Relaxed structures from a DFT study of interstitial H in amorphous Ga2O3

They can include metastable forms and reference structures, such as a clean host or a free molecule. Learned potentials proposed many of the starting structures, and made any amorphous part.

A periodic cell (Ga72HO108, charge +1), relaxed in HSE06:
181
Lattice="12.9124 0 0 0 12.9124 0 0 0 12.9124" pbc="T T T"
Ga 10.275 6.533 0.007
O 4.156 6.914 0.191
O 4.482 3.152 0.29
Ga 7.741 1.902 0.674
Ga 0.272 3.33 0.779
O 0.407 8.856 0.773
O 0.928 1.672 0.922
O 11.334 3.393 0.946
O 9.252 5.119 1.025
O 7.42 10.191 0.976
Ga 8.205 11.83 0.986
O 7.015 0.294 1.205
Ga 0.941 10.534 1.272
O 2.752 10.934 1.304
Ga 7.439 5.058 1.354
O 11.489 6.248 1.371
Ga 0.434 6.468 1.378
Ga 10.85 0.33 1.558
O 0.242 12.232 1.572
O 9.319 1.466 1.712
O 6.918 3.291 1.676
O 1.062 4.667 1.74
Ga 4.144 9.791 1.715
O 9.931 11.62 1.738
Ga 3.682 12.536 1.723
O 4.497 5.08 1.853
Ga 5.048 3.214 2.076
Ga 4.718 7.016 2.113
O 5.602 8.744 2.217
O 4.808 1.269 2.306
Ga 10.644 4.638 2.256
O 3.149 8.242 2.273
O 6.856 6.419 2.394
O 5.039 11.444 2.436
Ga 0.746 0.82 2.704
Ga 6.313 0.084 2.925
O 2.558 0.258 3.033
O 11.747 0.985 2.989
Ga 6.858 9.89 2.968
O 0.5 7.122 3.118
O 1.005 10.096 3.213
O 7.698 11.626 3.196
Ga 1.771 8.44 3.421
Ga 9.461 10.936 3.431
Ga 8.979 1.896 3.498
O 9.525 3.641 3.461
Ga 0.799 4.29 3.555
O 11.962 4.872 3.639
O 8.622 9.3 3.641
O 1.17 2.512 3.723
O 4.238 3.253 3.789
O 7.239 1.493 3.899
Ga 3.798 1.391 3.985
O 9.788 6.31 3.999
O 4.684 6.555 3.998
Ga 11.766 6.756 4.079
Ga 6.514 6.418 4.182
Ga 3.844 4.958 4.386
O 11.119 8.505 4.391
Ga 1.497 11.299 4.528
O 10.878 11.291 4.536
O 5.283 0.178 4.619
O 2.015 5.215 4.6
O 0.568 12.878 4.608
Ga 11.564 0.239 4.771
O 9.784 0.898 4.834
O 7.191 4.828 4.808
Ga 9.041 4.791 4.786
Ga 9.236 7.935 4.797
O 5.988 10.101 4.764
O 3.164 10.652 5.025
O 2.17 8.056 5.217
Ga 4.803 11.429 5.224
O 7.315 7.635 5.297
Ga 1.18 1.764 5.458
Ga 11.694 9.867 5.458
O 2.938 1.134 5.588
Ga 6.607 1.28 5.661
O 12.243 1.816 5.731
O 12.486 6.439 5.85
Ga 1.415 6.527 5.888
O 0.472 10.461 5.857
O 4.708 4.964 6.059
Ga 6.379 8.966 6.169
O 7.792 2.728 6.277
Ga 6.281 3.963 6.269
O 9.899 4.508 6.402
Ga 2.943 9.28 6.436
O 5.29 2.317 6.508
O 9.82 7.35 6.505
O 7.651 0.042 6.62
Ga 9.395 0.571 6.599
O 1.751 2.861 6.897
O 4.642 8.62 6.914
O 10.927 12.502 6.911
Ga 11.184 5.719 6.992
O 5.087 11.863 7.045
Ga 3.504 2.027 7.199
O 7.512 9.975 7.245
Ga 11.751 2.54 7.279
O 2.152 5.685 7.342
O 11.668 9.4 7.302
Ga 8.698 3.658 7.585
O 12.284 4.251 7.64
O 7.221 4.89 7.637
O 2.467 10.66 7.638
Ga 6.811 11.644 7.629
O 9.96 2.021 7.73
Ga 3.937 5.328 7.656
Ga 0.599 10.066 7.683
O 1.497 8.384 7.752
Ga 10.454 8.197 7.97
Ga 1.218 4.215 8.054
O 3.188 0.613 8.384
O 3.748 3.648 8.41
Ga 3.821 11.548 8.505
Ga 11.755 12.66 8.514
O 12.501 1.484 8.631
O 4.912 6.382 8.742
O 10.801 6.413 8.699
Ga 6.756 6.176 8.847
O 6.755 8.082 8.812
Ga 4.914 8.504 8.825
O 0.003 11.311 9.008
Ga 7.817 9.636 9.216
O 5.049 10.298 9.209
O 9.565 8.907 9.34
O 7.611 11.619 9.262
O 9.196 3.779 9.378
Ga 1.778 7.842 9.474
Ga 9.838 1.843 9.673
O 10.506 0.053 9.846
O 1.29 3.572 9.758
O 1.14 6.204 9.758
O 8.05 1.381 9.88
Ga 9.772 5.475 9.921
Ga 2.606 0.73 10.133
O 3.502 8.171 10.147
Ga 4.268 3.615 10.157
O 6.055 3.954 10.214
O 8.043 6.136 10.195
Ga 12.909 2.366 10.273
O 3.207 11.9 10.332
O 0.672 8.942 10.549
Ga 12.9 10.639 10.747
O 3.855 1.927 10.769
Ga 7.283 2.813 10.803
Ga 7.4 12.686 10.812
O 11.13 2.559 10.854
O 0.992 1.005 11.041
Ga 1.612 5.164 11.127
O 8.198 9.837 11.106
Ga 9.851 8.976 11.239
O 3.432 4.828 11.331
O 11.08 10.522 11.287
Ga 10.423 12.213 11.531
O 10.575 5.176 11.562
O 6.142 8.183 11.557
O 6.11 11.576 11.611
Ga 4.272 11.45 11.727
H 12.384 4.582 11.825
Ga 7.339 6.814 11.796
O 11.219 7.823 11.807
Ga 4.294 8.142 11.81
O 6.493 1.459 11.886
O 0.26 4.01 11.941
Ga 0.098 8.08 12.08
O 8.727 12.452 12.14
O 8.578 2.905 12.204
Ga 6.724 9.869 12.227
O 0.823 11.37 12.15
Ga 10.299 3.485 12.318
Ga 4.719 1.578 12.365
O 0.997 6.506 12.513
O 8.847 7.594 12.454
O 4.462 9.82 12.621
Ga 0.421 0.167 12.736
O 11.423 0.351 12.694
O 6.508 5.42 12.665
O 3.877 0.029 12.829
Ga 4.562 5.077 12.874

A periodic cell (Ga72HO108, charge -1), relaxed in r2SCAN:
181
Lattice="12.9124 0 0 0 12.9124 0 0 0 12.9124" pbc="T T T"
O 4.201 6.923 0.12
O 4.681 3.135 0.199
Ga 0.27 3.335 0.731
O 0.363 8.891 0.807
Ga 7.907 2.021 0.882
O 0.905 1.647 0.988
O 11.317 3.403 0.975
O 9.251 5.132 1.048
O 7.448 10.263 0.993
Ga 8.227 11.936 1.007
O 7.005 0.437 1.122
Ga 0.867 10.566 1.302
Ga 7.445 5.129 1.352
O 11.481 6.235 1.387
Ga 0.427 6.375 1.401
O 2.68 10.972 1.484
Ga 11.005 0.211 1.625
Ga 4.055 9.765 1.66
O 9.971 11.57 1.702
O 0.086 12.243 1.656
Ga 3.673 12.553 1.744
O 9.395 1.376 1.821
O 6.959 3.373 1.774
O 1.047 4.609 1.805
O 4.495 5.076 1.751
Ga 5.057 3.258 2.045
Ga 4.699 7.011 2.052
O 3.089 8.196 2.184
O 5.544 8.789 2.189
O 4.795 1.327 2.281
Ga 10.65 4.654 2.287
O 6.821 6.493 2.368
O 5.094 11.491 2.377
Ga 0.732 0.85 2.762
Ga 6.312 0.165 2.877
Ga 6.795 9.994 2.892
O 2.55 0.32 3.03
O 11.735 1.019 3.099
O 0.47 7.1 3.099
O 7.734 11.726 3.108
O 0.907 10.076 3.251
Ga 1.725 8.42 3.356
Ga 9.458 10.945 3.398
O 9.542 3.621 3.486
Ga 9.057 1.862 3.595
Ga 0.801 4.287 3.636
O 8.58 9.343 3.621
O 11.956 4.874 3.719
O 1.191 2.501 3.798
O 4.232 3.307 3.775
O 7.272 1.516 3.895
O 4.649 6.552 3.945
Ga 3.794 1.452 3.978
O 9.776 6.298 3.95
Ga 11.809 6.759 4.128
Ga 6.475 6.439 4.162
O 11.1 8.501 4.339
Ga 3.789 4.988 4.44
O 10.878 11.312 4.502
O 5.296 0.216 4.562
Ga 1.457 11.221 4.587
O 1.988 5.264 4.653
Ga 9.226 7.936 4.726
O 6.023 10.205 4.703
O 0.574 12.828 4.688
Ga 9.02 4.801 4.779
O 7.168 4.852 4.783
Ga 11.553 0.231 4.87
O 9.757 0.844 4.946
O 3.156 10.661 5.044
O 2.186 8.079 5.106
O 7.319 7.655 5.244
Ga 4.778 11.483 5.18
Ga 11.638 9.874 5.423
Ga 1.19 1.671 5.497
O 2.983 1.076 5.584
Ga 6.629 1.262 5.663
O 12.242 1.814 5.757
O 12.528 6.55 5.931
O 0.442 10.366 5.918
O 4.711 5.004 6.075
Ga 1.499 6.678 6.122
Ga 6.462 9.049 6.081
O 7.78 2.751 6.247
Ga 6.266 3.973 6.255
O 9.896 4.509 6.382
O 9.773 7.32 6.445
Ga 2.997 9.202 6.408
O 5.29 2.309 6.465
O 7.583 0.006 6.696
Ga 9.352 0.465 6.708
O 4.776 8.696 6.816
O 1.743 2.681 6.954
Ga 11.193 5.723 6.971
O 4.99 11.971 6.979
O 10.984 12.528 6.961
Ga 3.538 1.974 7.204
O 11.358 9.612 7.225
O 7.545 10.02 7.233
Ga 11.686 2.52 7.296
O 2.139 5.406 7.304
Ga 8.696 3.651 7.575
O 12.249 4.236 7.592
O 7.213 4.891 7.637
O 2.237 7.869 7.562
O 9.908 1.995 7.728
Ga 3.915 5.286 7.703
O 2.4 10.483 7.715
Ga 6.634 11.584 7.726
Ga 0.462 10.102 7.77
Ga 10.397 8.219 7.89
Ga 1.153 4.063 7.998
O 3.128 0.555 8.38
O 3.863 3.557 8.392
Ga 3.724 11.556 8.448
H 0.277 8.758 8.558
Ga 11.793 12.751 8.596
O 12.443 1.599 8.732
O 4.918 6.398 8.709
O 10.81 6.456 8.657
Ga 4.933 8.562 8.725
Ga 6.75 6.211 8.82
O 6.762 8.132 8.86
O 5.137 10.418 9.004
O 0.063 11.434 9.092
Ga 7.877 9.662 9.22
O 9.277 3.826 9.324
O 9.577 8.857 9.346
O 7.622 11.636 9.276
Ga 1.837 7.903 9.387
Ga 9.867 1.884 9.695
O 1.341 3.597 9.714
O 10.47 0.057 9.857
O 8.098 1.426 9.855
Ga 9.774 5.523 9.879
O 1.124 6.331 9.859
Ga 2.518 0.685 10.131
O 3.596 8.288 10.071
Ga 4.216 3.577 10.181
O 8.032 6.168 10.163
O 6.014 3.931 10.306
O 3.163 11.851 10.322
Ga 0.026 2.526 10.475
O 0.965 9.034 10.736
O 3.681 1.929 10.813
Ga 7.228 2.739 10.837
Ga 0.103 10.659 10.81
Ga 7.349 12.696 10.815
O 11.093 2.571 10.924
O 0.91 0.958 11.026
Ga 1.515 5.125 11.143
O 8.314 9.889 11.112
Ga 9.953 8.984 11.227
O 3.414 4.847 11.298
O 11.16 10.539 11.285
Ga 10.418 12.213 11.535
O 6.326 1.252 11.559
O 10.437 5.224 11.553
O 6.185 8.256 11.615
O 6.077 11.463 11.602
Ga 4.235 11.419 11.727
Ga 7.385 6.859 11.776
O 11.311 7.82 11.784
Ga 4.307 8.174 11.757
O 0.419 3.801 11.921
Ga 0.209 8.064 12.105
O 8.71 12.455 12.132
Ga 6.86 9.884 12.23
Ga 4.689 1.521 12.316
O 8.535 2.874 12.262
Ga 10.305 3.547 12.327
O 0.873 11.411 12.265
O 8.896 7.642 12.451
O 6.557 5.463 12.641
O 1.032 6.472 12.584
O 4.223 9.806 12.624
O 11.412 0.355 12.708
Ga 0.406 0.213 12.752
Ga 4.6 5.083 12.773
O 3.833 12.905 12.835
Ga 10.32 6.549 12.9

A periodic cell (Ga72HO108, charge -1), relaxed in HSE06:
181
Lattice="12.9124 0 0 0 12.9124 0 0 0 12.9124" pbc="T T T"
O 4.208 6.923 0.114
O 4.695 3.129 0.194
Ga 0.258 3.338 0.725
O 0.366 8.912 0.8
Ga 7.925 2.034 0.91
O 0.875 1.65 0.983
O 11.308 3.425 0.961
O 7.455 10.263 0.995
Ga 8.23 11.932 1.012
O 7.036 0.446 1.133
O 9.239 5.152 1.057
Ga 7.435 5.14 1.346
Ga 0.878 10.574 1.304
O 11.469 6.24 1.382
Ga 0.411 6.361 1.405
O 2.692 10.977 1.501
Ga 11.007 0.208 1.628
Ga 4.046 9.751 1.648
O 0.096 12.244 1.65
O 4.499 5.072 1.736
O 9.967 11.577 1.715
Ga 3.691 12.553 1.748
O 9.411 1.389 1.838
O 6.962 3.386 1.777
O 1.029 4.603 1.808
Ga 5.062 3.26 2.037
Ga 4.705 7.006 2.047
O 3.094 8.189 2.189
O 5.538 8.797 2.187
O 4.824 1.332 2.285
Ga 10.64 4.664 2.281
O 6.801 6.49 2.37
O 5.11 11.501 2.379
Ga 0.737 0.851 2.756
Ga 6.323 0.167 2.88
Ga 6.784 10.004 2.892
O 2.565 0.368 2.997
O 11.743 0.999 3.099
O 0.461 7.105 3.091
O 7.735 11.721 3.11
O 0.924 10.069 3.251
Ga 1.727 8.411 3.354
Ga 9.455 10.94 3.402
O 9.543 3.629 3.492
Ga 9.069 1.867 3.61
Ga 0.79 4.291 3.638
O 8.575 9.347 3.631
O 11.949 4.887 3.708
O 1.162 2.506 3.804
O 4.221 3.31 3.758
O 7.29 1.504 3.907
O 4.646 6.534 3.938
Ga 3.809 1.458 3.971
O 9.773 6.308 3.952
Ga 11.803 6.768 4.127
Ga 6.467 6.437 4.164
O 11.097 8.504 4.349
Ga 3.78 4.981 4.44
O 10.867 11.311 4.515
O 5.302 0.219 4.565
Ga 1.45 11.203 4.598
O 1.981 5.26 4.653
Ga 9.22 7.939 4.727
O 6.012 10.208 4.704
O 0.591 12.819 4.668
Ga 9.022 4.813 4.776
O 7.173 4.862 4.793
Ga 11.564 0.222 4.863
O 9.776 0.855 4.955
O 2.183 8.078 5.107
O 3.154 10.671 5.059
O 7.304 7.661 5.238
Ga 4.777 11.491 5.184
Ga 11.627 9.874 5.436
Ga 1.201 1.667 5.489
O 2.991 1.09 5.572
Ga 6.634 1.26 5.668
O 12.261 1.771 5.781
O 12.522 6.545 5.927
O 0.431 10.367 5.926
O 4.707 4.987 6.07
Ga 1.489 6.685 6.127
Ga 6.449 9.052 6.075
O 7.778 2.751 6.256
Ga 6.27 3.972 6.255
O 9.889 4.52 6.379
O 9.765 7.329 6.441
Ga 2.992 9.202 6.411
O 5.295 2.308 6.464
O 7.593 0.012 6.701
Ga 9.36 0.468 6.708
O 4.768 8.697 6.819
O 1.752 2.677 6.95
Ga 11.197 5.712 6.969
O 4.998 11.971 6.981
O 10.973 12.518 6.978
Ga 3.544 1.969 7.201
O 11.363 9.598 7.23
O 7.529 10.016 7.232
Ga 11.695 2.505 7.3
O 2.142 5.416 7.306
Ga 8.699 3.657 7.569
O 12.259 4.223 7.56
O 7.212 4.889 7.636
O 2.198 7.887 7.561
O 9.915 1.996 7.728
Ga 3.919 5.275 7.698
O 2.402 10.488 7.714
Ga 6.64 11.587 7.721
Ga 0.469 10.105 7.777
Ga 10.396 8.211 7.885
Ga 1.161 4.06 7.983
O 3.134 0.556 8.382
O 3.859 3.555 8.397
Ga 3.726 11.56 8.446
O 10.801 6.446 8.646
H 0.262 8.775 8.585
Ga 11.788 12.747 8.603
O 12.436 1.594 8.741
O 4.923 6.393 8.69
Ga 4.934 8.573 8.723
Ga 6.75 6.222 8.8
O 6.756 8.137 8.864
O 5.13 10.422 8.996
O 0.059 11.435 9.095
Ga 7.877 9.661 9.213
O 9.288 3.828 9.309
O 9.572 8.848 9.337
O 7.611 11.627 9.277
Ga 1.841 7.907 9.395
Ga 9.872 1.885 9.692
O 1.316 3.615 9.704
O 10.476 0.063 9.868
O 8.111 1.421 9.876
Ga 9.762 5.522 9.872
O 1.134 6.344 9.877
Ga 2.524 0.682 10.132
O 8.021 6.169 10.149
O 3.607 8.277 10.068
Ga 4.217 3.571 10.183
O 6.011 3.898 10.322
O 3.184 11.862 10.323
Ga 0.028 2.529 10.473
O 0.961 9.032 10.743
O 3.676 1.928 10.817
Ga 0.104 10.655 10.809
Ga 7.351 12.679 10.82
O 11.093 2.578 10.92
Ga 7.223 2.712 10.854
O 0.918 0.969 11.026
Ga 1.515 5.127 11.144
O 8.322 9.879 11.101
Ga 9.961 8.982 11.213
O 3.412 4.836 11.302
O 11.161 10.539 11.275
O 6.315 1.223 11.546
O 10.412 5.228 11.55
Ga 10.417 12.207 11.535
O 6.189 8.261 11.626
O 6.082 11.44 11.604
Ga 4.244 11.416 11.73
Ga 7.384 6.859 11.763
O 11.309 7.825 11.793
Ga 4.314 8.177 11.757
O 0.427 3.801 11.919
Ga 0.207 8.067 12.114
O 8.711 12.429 12.132
Ga 6.886 9.877 12.231
Ga 4.69 1.519 12.312
O 8.532 2.871 12.275
Ga 10.298 3.55 12.315
O 0.869 11.422 12.255
O 8.894 7.639 12.434
O 6.556 5.473 12.636
O 1.018 6.473 12.595
O 4.192 9.803 12.618
Ga 0.399 0.215 12.747
O 11.408 0.34 12.713
Ga 4.603 5.082 12.767
O 3.854 12.899 12.841
Ga 10.312 6.553 12.897

A periodic cell (Ga72HO108, charge -1), relaxed in r2SCAN:
181
Lattice="12.9124 0 0 0 12.9124 0 0 0 12.9124" pbc="T T T"
Ga 4.375 5.072 0.097
Ga 10.118 6.526 0.098
O 4.08 6.915 0.299
O 4.166 3.196 0.46
Ga 7.696 1.943 0.642
Ga 0.346 3.286 0.666
O 0.344 8.899 0.79
O 7.453 10.247 0.927
Ga 8.262 11.875 0.94
O 1.008 1.628 0.962
O 11.401 3.305 0.974
O 7.021 0.286 1.149
O 9.214 5.051 1.142
Ga 0.397 6.388 1.338
Ga 0.891 10.576 1.267
O 2.701 10.981 1.312
Ga 7.416 5.017 1.435
O 11.45 6.236 1.366
Ga 10.889 0.371 1.586
O 0.148 12.253 1.589
O 9.299 1.449 1.717
O 1.1 4.633 1.661
Ga 4.119 9.832 1.686
O 9.959 11.66 1.721
Ga 3.664 12.549 1.698
O 6.864 3.266 1.752
Ga 5.023 3.145 2.12
O 4.376 5.106 2.108
O 5.636 8.775 2.063
Ga 10.701 4.564 2.224
Ga 4.761 7.087 2.202
O 4.788 1.209 2.273
O 6.811 6.397 2.442
O 3.187 8.32 2.357
O 5.032 11.436 2.413
Ga 0.714 0.831 2.744
Ga 6.875 9.918 2.845
Ga 6.33 0.102 2.886
O 11.73 1.042 3.047
O 2.534 0.202 3.063
O 0.584 7.057 3.057
O 0.98 10.138 3.183
O 7.68 11.665 3.208
O 9.55 3.659 3.439
Ga 1.707 8.477 3.38
O 8.648 9.341 3.379
Ga 9.464 11.014 3.424
Ga 8.973 1.93 3.479
Ga 0.83 4.263 3.477
O 12.003 4.867 3.589
O 1.226 2.501 3.713
O 4.306 3.151 3.84
O 7.223 1.528 3.899
Ga 3.773 1.338 4.005
O 4.758 6.689 4.103
Ga 11.824 6.769 4.085
Ga 3.97 4.97 4.161
O 9.838 6.416 4.154
O 11.306 8.549 4.209
Ga 6.579 6.359 4.251
O 2.139 5.158 4.445
Ga 1.426 11.335 4.509
O 5.294 0.17 4.601
Ga 9.3 8.144 4.628
O 10.848 11.363 4.554
O 0.532 0.026 4.663
O 5.961 10.03 4.672
O 7.285 4.76 4.835
Ga 9.152 4.813 4.784
Ga 11.513 0.298 4.9
O 9.758 1.01 4.862
O 3.156 10.712 4.982
O 2.142 8.086 5.203
Ga 4.844 11.409 5.16
O 7.432 7.61 5.262
Ga 1.175 1.811 5.479
O 2.93 1.101 5.617
Ga 11.474 9.861 5.566
Ga 6.622 1.252 5.658
Ga 1.511 6.41 5.671
O 12.247 1.953 5.769
O 12.617 6.411 5.772
O 0.408 10.495 5.812
O 4.801 4.903 5.936
Ga 6.358 8.864 6.057
O 9.748 9.012 6.181
Ga 6.378 3.902 6.309
O 10.097 4.506 6.287
Ga 3.057 9.305 6.257
O 7.94 2.666 6.423
O 5.351 2.282 6.539
O 7.669 0.02 6.612
Ga 9.298 0.938 6.641
O 1.815 2.95 6.838
O 4.641 8.531 6.855
O 10.884 12.761 6.91
O 5.101 11.789 7.013
Ga 3.525 2.048 7.183
Ga 11.228 5.82 7.226
O 7.361 9.835 7.217
Ga 11.796 2.687 7.349
O 2.21 5.768 7.252
Ga 3.981 5.322 7.485
O 11.798 9.572 7.485
Ga 10.594 8.153 7.634
Ga 0.614 10.225 7.635
O 2.513 10.457 7.647
Ga 6.865 11.56 7.554
Ga 8.872 3.929 7.691
O 12.398 4.38 7.72
O 7.207 4.907 7.662
H 0.52 7.767 7.688
O 10.011 2.233 7.897
O 1.269 8.337 7.931
Ga 1.315 4.294 8.05
O 3.191 0.592 8.342
O 3.793 3.672 8.332
Ga 3.837 11.502 8.481
Ga 11.788 12.816 8.498
O 9.939 5.304 8.56
O 12.592 1.591 8.653
O 4.776 6.345 8.74
Ga 4.915 8.421 8.806
O 6.708 7.901 8.877
O 0.154 11.518 8.996
Ga 6.562 5.904 9.077
Ga 7.87 9.372 9.058
O 7.742 11.37 9.144
O 9.63 8.667 9.152
O 4.992 10.217 9.216
O 1.46 3.533 9.697
O 8.645 3.489 9.693
O 1.08 6.132 9.719
Ga 1.756 7.778 9.664
O 10.479 0.073 9.82
Ga 9.671 1.814 9.772
O 7.868 1.151 9.967
Ga 2.585 0.753 10.087
Ga 4.13 3.72 10.136
O 5.942 4.058 10.156
Ga 9.386 5.169 10.223
O 3.472 8.141 10.202
O 3.225 11.913 10.294
Ga 0.04 2.486 10.363
O 7.809 6.065 10.44
O 0.631 8.944 10.612
O 3.807 1.991 10.749
Ga 0.103 10.714 10.68
Ga 7.536 12.382 10.658
O 11.082 2.589 10.779
Ga 7.202 2.819 10.756
O 0.983 0.98 11.022
Ga 10.007 9.041 10.953
O 8.274 9.649 10.999
Ga 1.449 5.066 11.146
O 11.171 10.562 11.133
O 3.338 4.89 11.38
Ga 10.515 12.245 11.51
O 6.073 8.175 11.649
O 6.173 11.485 11.55
O 10.415 5.168 11.69
Ga 4.316 11.451 11.681
O 11.067 7.841 11.842
O 0.333 3.763 11.853
Ga 4.229 8.146 11.889
Ga 7.184 6.761 12.03
O 6.354 1.843 12.098
Ga 12.867 8.11 12.136
O 8.786 12.298 12.067
O 8.661 2.81 12.222
Ga 6.862 9.784 12.188
O 0.836 11.388 12.172
Ga 10.399 3.413 12.332
Ga 4.577 1.7 12.4
O 0.897 6.521 12.466
O 4.325 9.847 12.61
Ga 0.454 0.2 12.738
O 11.442 0.413 12.686
O 3.904 0.036 12.789
O 6.32 5.323 12.819
O 8.607 7.496 12.821

A periodic cell (Ga72HO108, charge -1), relaxed in HSE06:
181
Lattice="12.9124 0 0 0 12.9124 0 0 0 12.9124" pbc="T T T"
Ga 4.374 5.074 0.087
Ga 10.109 6.523 0.085
O 4.094 6.92 0.281
O 4.178 3.197 0.453
Ga 7.698 1.952 0.658
Ga 0.324 3.293 0.663
O 0.331 8.935 0.787
O 7.467 10.243 0.933
O 0.98 1.639 0.953
O 11.383 3.321 0.964
Ga 8.268 11.872 0.955
O 7.05 0.291 1.167
O 9.199 5.071 1.154
Ga 0.377 6.363 1.349
Ga 0.905 10.589 1.274
Ga 7.402 5.033 1.424
O 11.435 6.232 1.353
O 2.71 11.001 1.354
Ga 10.886 0.374 1.584
O 0.163 12.26 1.588
O 9.31 1.453 1.738
O 6.864 3.283 1.749
O 1.079 4.621 1.672
Ga 4.114 9.839 1.69
O 9.967 11.661 1.725
Ga 3.696 12.564 1.705
Ga 5.025 3.159 2.112
O 4.371 5.111 2.087
O 5.625 8.792 2.079
Ga 10.685 4.573 2.222
Ga 4.758 7.09 2.184
O 4.834 1.225 2.279
O 3.186 8.319 2.349
O 6.789 6.414 2.42
O 5.049 11.446 2.42
Ga 0.733 0.837 2.731
Ga 6.869 9.935 2.848
Ga 6.356 0.118 2.903
O 2.564 0.282 3.023
O 11.737 1.029 3.042
O 0.569 7.062 3.05
O 0.988 10.124 3.189
O 7.697 11.666 3.204
O 9.554 3.66 3.45
Ga 1.709 8.463 3.371
O 8.643 9.344 3.382
Ga 9.475 10.999 3.414
Ga 9.003 1.926 3.505
Ga 0.816 4.269 3.488
O 11.994 4.884 3.578
O 1.185 2.509 3.729
O 4.296 3.17 3.825
O 7.259 1.522 3.921
Ga 3.803 1.353 4.006
O 4.75 6.684 4.084
Ga 11.818 6.774 4.095
Ga 3.958 4.978 4.16
Ga 6.571 6.39 4.228
O 9.833 6.421 4.168
O 11.297 8.551 4.218
O 2.128 5.171 4.445
Ga 1.415 11.303 4.522
O 0.557 0.007 4.622
O 5.316 0.193 4.608
Ga 9.297 8.148 4.628
O 10.843 11.358 4.559
O 5.961 10.063 4.673
O 7.27 4.802 4.819
Ga 9.132 4.82 4.782
Ga 11.54 0.281 4.859
O 9.785 1 4.894
O 3.159 10.729 4.982
O 7.416 7.636 5.245
O 2.143 8.091 5.207
Ga 4.844 11.44 5.155
Ga 1.186 1.788 5.471
O 2.94 1.097 5.604
Ga 11.465 9.854 5.577
Ga 6.658 1.3 5.686
Ga 1.505 6.418 5.682
O 12.264 1.871 5.8
O 12.616 6.413 5.77
O 0.391 10.503 5.826
O 4.776 4.917 5.943
Ga 6.366 8.897 6.046
O 9.746 9.002 6.184
Ga 3.071 9.317 6.242
Ga 6.36 3.942 6.298
O 10.074 4.492 6.279
O 7.881 2.73 6.406
O 5.335 2.299 6.533
O 7.673 0.044 6.653
Ga 9.366 0.791 6.666
O 1.821 2.918 6.834
O 4.653 8.561 6.843
O 10.913 12.666 6.946
O 5.096 11.809 7.008
Ga 3.531 2.035 7.178
Ga 11.21 5.784 7.221
O 7.368 9.863 7.208
Ga 11.772 2.65 7.344
O 2.192 5.745 7.255
Ga 3.964 5.315 7.503
O 11.812 9.525 7.474
O 7.21 4.941 7.65
Ga 10.591 8.128 7.626
Ga 0.614 10.207 7.639
O 2.511 10.457 7.633
Ga 6.843 11.57 7.567
Ga 8.847 3.9 7.671
O 12.392 4.342 7.67
H 0.518 7.774 7.732
O 9.983 2.171 7.868
Ga 1.305 4.254 8.023
O 1.271 8.337 7.958
O 3.185 0.589 8.35
O 3.764 3.672 8.346
Ga 3.821 11.518 8.472
Ga 11.803 12.794 8.531
O 9.947 5.238 8.56
O 12.566 1.581 8.665
O 4.794 6.37 8.706
Ga 4.913 8.455 8.791
O 6.711 7.948 8.871
Ga 6.589 5.992 9.01
Ga 7.897 9.398 9.044
O 0.155 11.487 9.008
O 9.64 8.667 9.143
O 7.734 11.371 9.146
O 4.989 10.245 9.186
O 8.628 3.455 9.676
O 1.415 3.552 9.689
Ga 1.771 7.79 9.688
O 10.483 0.062 9.836
Ga 9.664 1.797 9.765
O 1.078 6.163 9.753
O 7.874 1.126 9.99
Ga 2.586 0.745 10.099
Ga 4.137 3.705 10.144
O 5.935 4.003 10.166
Ga 9.35 5.136 10.206
O 3.496 8.147 10.195
O 3.242 11.919 10.301
Ga 0.027 2.487 10.367
O 7.788 6.061 10.409
O 0.656 8.947 10.646
Ga 0.119 10.706 10.701
Ga 7.541 12.362 10.675
O 3.79 1.985 10.763
O 11.067 2.582 10.777
Ga 7.191 2.787 10.758
Ga 10.032 9.035 10.941
O 0.978 0.986 11.016
O 8.305 9.652 10.987
Ga 1.443 5.064 11.143
O 11.186 10.558 11.135
O 3.33 4.876 11.379
Ga 10.516 12.229 11.52
O 6.181 11.453 11.555
O 10.367 5.16 11.678
O 6.084 8.195 11.658
Ga 4.325 11.449 11.691
O 11.076 7.838 11.84
O 0.327 3.767 11.852
Ga 4.241 8.162 11.887
Ga 7.177 6.757 12.003
O 6.359 1.819 12.113
O 8.791 12.269 12.077
O 8.653 2.806 12.227
Ga 12.871 8.107 12.156
Ga 6.914 9.774 12.189
O 0.852 11.407 12.172
Ga 10.386 3.413 12.323
Ga 4.584 1.7 12.402
O 0.891 6.522 12.493
O 4.274 9.851 12.614
Ga 0.45 0.206 12.739
O 11.441 0.397 12.691
O 3.93 0.033 12.797
O 6.318 5.333 12.805
O 8.602 7.487 12.787
